Relaxed structures: Pm-3m K3OI(110) on P63/mmc InSe(0001)

4 cells of K3OI(110) on 11 of InSe(0001), with [001] along [5-4-10]; the film is strained by +2.6% and −3.8% in the plane and +0.8% along its normal. The learned potential PET-MAD placed the film on the substrate, for up to three pairs of terminations. DFT then relaxed up to 6 Å on each side of the interface, with the rest of the substrate held and the rest of the film rigid, and the same atoms of each slab alone.

The interface (20 I, 66 In, 60 K, 20 O and 66 Se atoms), relaxed in r2SCAN+rVV10:
232
Lattice="-2.0128 10.4589 0 -14.0897 -3.4863 0 0 0 57.6" pbc="T T F"
Se -14.083 -1.156 7.283
Se -10.058 -1.156 7.283
Se -6.032 -1.156 7.283
Se -12.07 2.33 7.283
Se -8.045 2.33 7.283
Se -4.019 2.33 7.283
Se -14.083 5.816 7.283
Se -10.058 5.816 7.283
Se -6.032 5.816 7.283
Se -2.006 5.816 7.283
Se -4.019 9.303 7.283
In -12.071 -2.317 8.552
In -14.084 1.17 8.552
In -10.058 1.17 8.552
In -6.033 1.17 8.552
In -2.007 1.17 8.552
In -12.071 4.656 8.552
In -8.045 4.656 8.552
In -4.02 4.656 8.552
In -10.058 8.142 8.552
In -6.033 8.142 8.552
In -2.007 8.142 8.552
In -12.077 -2.324 11.35
In -14.09 1.162 11.35
In -10.064 1.162 11.35
In -6.038 1.162 11.35
In -2.013 1.162 11.35
In -12.077 4.648 11.35
In -8.051 4.648 11.35
In -4.026 4.648 11.35
In -10.064 8.135 11.35
In -6.038 8.135 11.35
In -2.013 8.135 11.35
Se -14.09 -1.162 12.618
Se -10.064 -1.162 12.618
Se -6.038 -1.162 12.618
Se -12.077 2.324 12.618
Se -8.051 2.324 12.618
Se -4.026 2.324 12.618
Se -14.09 5.811 12.618
Se -10.064 5.811 12.618
Se -6.038 5.81 12.618
Se -2.013 5.811 12.618
Se -4.026 9.297 12.618
Se -12.077 -2.324 15.747
Se -14.09 1.162 15.747
Se -10.064 1.162 15.747
Se -6.038 1.162 15.747
Se -2.013 1.162 15.747
Se -12.077 4.648 15.747
Se -8.051 4.648 15.747
Se -4.026 4.648 15.747
Se -10.064 8.135 15.747
Se -6.038 8.135 15.747
Se -2.013 8.135 15.747
In -14.09 -1.162 17.014
In -10.064 -1.162 17.014
In -6.038 -1.162 17.014
In -12.077 2.324 17.014
In -8.051 2.324 17.014
In -4.026 2.324 17.014
In -14.09 5.811 17.014
In -10.064 5.811 17.014
In -6.038 5.81 17.014
In -2.013 5.811 17.014
In -4.026 9.297 17.014
In -14.09 -1.162 19.805
In -10.064 -1.162 19.805
In -6.038 -1.162 19.805
In -12.077 2.324 19.805
In -8.051 2.324 19.805
In -4.026 2.324 19.805
In -14.09 5.811 19.805
In -10.064 5.811 19.805
In -6.038 5.81 19.805
In -2.013 5.811 19.805
In -4.026 9.297 19.805
Se -12.077 -2.324 21.073
Se -14.09 1.162 21.073
Se -10.064 1.162 21.073
Se -6.038 1.162 21.073
Se -2.013 1.162 21.073
Se -12.077 4.648 21.073
Se -8.051 4.648 21.073
Se -4.026 4.648 21.073
Se -10.064 8.135 21.073
Se -6.038 8.135 21.073
Se -2.013 8.135 21.073
Se -14.09 -1.162 24.202
Se -10.064 -1.162 24.202
Se -6.038 -1.162 24.202
Se -12.077 2.324 24.202
Se -8.051 2.324 24.202
Se -4.026 2.324 24.202
Se -14.09 5.811 24.202
Se -10.064 5.811 24.202
Se -6.038 5.81 24.202
Se -2.013 5.811 24.202
Se -4.026 9.297 24.202
In -14.083 1.16 25.441
In -6.033 1.166 25.446
In -10.067 8.132 25.444
In -2.009 8.142 25.435
In -12.075 -2.325 25.462
In -10.07 1.161 25.455
In -2.015 1.162 25.458
In -12.078 4.647 25.478
In -4.033 4.643 25.452
In -8.052 4.652 25.451
In -6.032 8.13 25.45
In -10.124 1.146 28.25
In -14.037 1.186 28.222
In -5.976 1.175 28.233
In -4.102 4.599 28.244
In -8.051 4.663 28.249
In -10.076 8.138 28.234
In -5.998 8.062 28.244
In -2.005 8.21 28.208
In -12.064 -2.328 28.272
In -2.031 1.161 28.258
In -12.083 4.634 28.304
Se -2.044 5.83 29.367
Se -5.997 -1.17 29.455
Se -14.101 -1.138 29.521
Se -8.054 2.28 29.464
Se -10.052 -1.158 29.58
Se -12.084 2.323 29.625
Se -4.005 2.322 29.603
Se -14.106 5.819 29.584
Se -10.061 5.826 29.587
Se -6.052 5.781 29.605
Se -4.025 9.28 29.554
K -7.676 -1.427 32.196
K -0.399 0.292 32.185
K -8.555 3.954 32.217
K -1.249 5.568 32.403
K -3.146 2.46 33.318
K -4.149 7.67 33.292
K -10.23 0.753 33.379
K -11.258 5.946 33.416
O -2.24 -0.068 33.774
I -6.572 1.563 33.849
O -10.346 3.44 33.815
O -3.231 5.165 33.805
O -9.378 -1.812 33.862
I -7.571 6.839 33.895
I -13.557 -0.26 33.986
I -14.606 5.045 34
K -4.183 -0.591 35.394
K -5.192 4.638 35.402
K -11.237 -2.361 35.505
K -12.23 2.882 35.485
K -7.737 -1.387 35.74
K -0.703 0.32 35.748
K -8.736 3.819 35.734
K -1.72 5.543 35.797
K -6.347 1.653 37.433
K -7.357 6.885 37.447
O -5.847 -0.956 37.515
K -13.401 -0.104 37.493
O -13.903 2.514 37.54
O -6.853 4.27 37.511
K -14.414 5.128 37.503
O -12.907 -2.717 37.551
I -9.911 0.803 37.584
I -2.876 2.536 37.573
I -10.918 6.02 37.578
I -3.884 7.768 37.578
K -11.151 -2.26 39.367
K -7.626 -1.393 39.365
K -4.106 -0.517 39.367
K -0.581 0.35 39.365
K -12.158 2.969 39.367
K -8.633 3.837 39.365
K -5.113 4.712 39.367
K -1.588 5.58 39.365
O -9.385 -1.826 41.238
I -13.422 -0.087 41.24
O -2.34 -0.083 41.238
K -9.905 0.789 41.241
I -6.377 1.656 41.24
K -2.86 2.532 41.241
O -10.392 3.403 41.238
I -14.429 5.142 41.24
O -3.347 5.147 41.238
K -10.912 6.018 41.241
I -7.384 6.885 41.24
K -3.867 7.761 41.241
K -11.149 -2.264 43.114
K -7.629 -1.389 43.116
K -4.104 -0.521 43.114
K -0.584 0.354 43.116
K -12.155 2.965 43.114
K -8.635 3.841 43.116
K -5.11 4.708 43.114
K -1.59 5.584 43.116
O -12.908 -2.698 44.987
O -5.863 -0.954 44.987
K -13.428 -0.083 44.991
I -9.9 0.784 44.989
K -6.383 1.66 44.991
O -13.914 2.532 44.987
I -2.855 2.527 44.989
O -6.869 4.275 44.987
K -14.434 5.146 44.991
I -10.906 6.014 44.989
K -7.389 6.89 44.991
I -3.861 7.757 44.989
K -7.713 -1.427 46.733
K -0.668 0.317 46.733
K -8.719 3.803 46.733
K -1.674 5.546 46.733
K -11.285 -2.301 47.018
K -4.24 -0.558 47.018
K -12.291 2.929 47.018
K -5.246 4.672 47.018
O -9.351 -1.81 48.676
I -13.645 -0.209 48.701
O -2.306 -0.067 48.676
K -10.218 0.728 48.726
I -6.6 1.534 48.701
K -3.173 2.471 48.726
O -10.357 3.419 48.676
I -14.651 5.02 48.701
O -3.312 5.162 48.676
K -11.224 5.958 48.726
I -7.606 6.763 48.701
K -4.179 7.701 48.726
K -7.652 -1.429 50.313
K -0.608 0.314 50.313
K -8.659 3.8 50.313
K -1.614 5.543 50.313

The strained slab of Pm-3m K3OI(110) alone (20 I, 60 K and 20 O atoms), relaxed in r2SCAN+rVV10:
100
Lattice="-2.0128 10.4589 0 -14.0897 -3.4863 0 0 0 32" pbc="T T F"
K -7.615 -1.41 6.978
K -0.57 0.331 6.979
K -8.616 3.815 6.978
K -1.575 5.56 6.978
I -13.624 -0.195 8.549
K -10.188 0.731 8.539
K -3.141 2.475 8.54
I -14.63 5.035 8.549
K -11.19 5.96 8.531
I -7.585 6.779 8.544
K -4.147 7.705 8.536
O -9.33 -1.805 8.563
O -2.285 -0.06 8.565
I -6.578 1.547 8.551
O -10.333 3.426 8.562
O -3.29 5.17 8.564
K -11.286 -2.33 10.211
K -4.238 -0.582 10.216
K -12.282 2.919 10.226
K -5.242 4.657 10.22
K -7.739 -1.431 10.539
K -0.693 0.317 10.539
K -8.737 3.796 10.536
K -1.694 5.542 10.537
O -12.896 -2.701 12.25
O -5.852 -0.959 12.25
K -13.41 -0.091 12.263
I -9.932 0.793 12.27
K -6.366 1.65 12.265
O -13.902 2.529 12.251
I -2.888 2.537 12.27
O -6.857 4.272 12.251
K -14.422 5.137 12.266
I -10.941 6.018 12.265
K -7.376 6.88 12.263
I -3.895 7.764 12.267
K -11.142 -2.253 14.127
K -7.617 -1.386 14.125
K -4.097 -0.51 14.127
K -0.572 0.357 14.125
K -12.149 2.976 14.127
K -8.624 3.844 14.125
K -5.104 4.719 14.127
K -1.579 5.587 14.125
O -9.376 -1.819 15.998
I -13.413 -0.08 16
O -2.331 -0.076 15.998
K -9.896 0.796 16.001
I -6.368 1.663 16
K -2.851 2.539 16.001
O -10.383 3.41 15.998
I -14.42 5.149 16
O -3.338 5.154 15.998
K -10.903 6.025 16.001
I -7.375 6.892 16
K -3.858 7.768 16.001
K -11.14 -2.257 17.874
K -7.62 -1.382 17.876
K -4.095 -0.514 17.874
K -0.575 0.361 17.876
K -12.146 2.972 17.874
K -8.626 3.848 17.876
K -5.101 4.715 17.874
K -1.581 5.591 17.876
O -12.899 -2.69 19.747
O -5.854 -0.947 19.747
I -9.891 0.791 19.749
O -13.905 2.539 19.747
I -2.846 2.535 19.749
O -6.86 4.282 19.747
I -10.897 6.021 19.749
I -3.852 7.764 19.749
K -13.419 -0.076 19.75
K -6.374 1.667 19.75
K -14.425 5.154 19.75
K -7.38 6.897 19.75
K -7.704 -1.42 21.493
K -0.659 0.324 21.493
K -8.71 3.81 21.493
K -1.665 5.553 21.493
K -11.276 -2.294 21.778
K -4.231 -0.55 21.778
K -12.282 2.936 21.778
K -5.237 4.679 21.778
O -9.342 -1.803 23.436
O -2.297 -0.06 23.436
O -10.348 3.426 23.436
O -3.303 5.169 23.436
I -13.636 -0.202 23.461
K -10.209 0.735 23.486
I -6.591 1.541 23.461
K -3.164 2.478 23.486
I -14.642 5.027 23.461
K -11.215 5.965 23.486
I -7.597 6.77 23.461
K -4.17 7.708 23.486
K -7.644 -1.422 25.073
K -0.599 0.321 25.073
K -8.65 3.807 25.073
K -1.605 5.55 25.073
